Relaxed point defects in DyNiB4 (Pbam)

Each is one defect in a periodic cell, named by the atoms that it adds and removes. Nearby atoms may have rearranged, and its site needn't be the most stable one. Unless it was free, the lattice is the bulk crystal's, which may come from another functional.

One interstitial H atom (B32Dy8HNi8), relaxed in r2SCAN with the lattice free:
49
Lattice="-5.9027 -11.4506 0 0.0012 11.45 -3.4172 -0.0024 -22.9 0" pbc="T T T"
Dy -5.128 -9.677 -3.414
Dy -0.766 -1.773 -3.414
B -5.771 -26.45 -1.73
B -4.63 -25.023 -1.725
B -5.058 -23.291 -1.746
B -3.618 -22.347 -1.719
B -3.089 -20.705 -1.727
B -4.225 -19.281 -1.726
B -0.665 -17.708 -1.719
B -3.767 -17.554 -1.726
B -2.13 -16.797 -1.726
B -5.232 -16.643 -1.719
B -1.672 -15.069 -1.726
B -5.772 -15.001 -1.718
B -4.617 -13.564 -1.725
B -2.808 -13.645 -1.727
B -2.279 -12.003 -1.719
B -5.078 -11.829 -1.706
B -0.839 -11.06 -1.746
B -3.612 -10.92 -1.727
B -3.069 -9.272 -1.726
B -1.267 -9.327 -1.725
B -0.126 -7.9 -1.73
B -4.222 -7.832 -1.718
B -0.666 -6.258 -1.723
B -3.763 -6.104 -1.721
B -2.131 -5.346 -1.721
B -5.229 -5.193 -1.723
B -1.673 -3.618 -1.718
B -2.825 -2.178 -1.726
B -2.282 -0.53 -1.727
B -0.817 0.379 -1.706
B -1.277 2.113 -1.725
B -0.122 3.551 -1.718
H -5.9 -22.9 -0.709
Dy -5.156 -32.641 -0.011
Ni -5.113 -29.635 -0.017
Dy -3.702 -26.909 -0.01
Ni -3.702 -23.93 0
Ni -2.2 -21.868 -0.045
Dy -2.197 -18.897 -0.011
Ni -5.112 -18.179 -0.007
Ni -0.785 -16.171 -0.007
Dy -3.7 -15.454 -0.011
Ni -3.697 -12.482 -0.045
Ni -2.195 -10.42 0
Dy -2.195 -7.442 -0.01
Ni -0.784 -4.715 -0.017
Dy -0.741 -1.709 -0.011
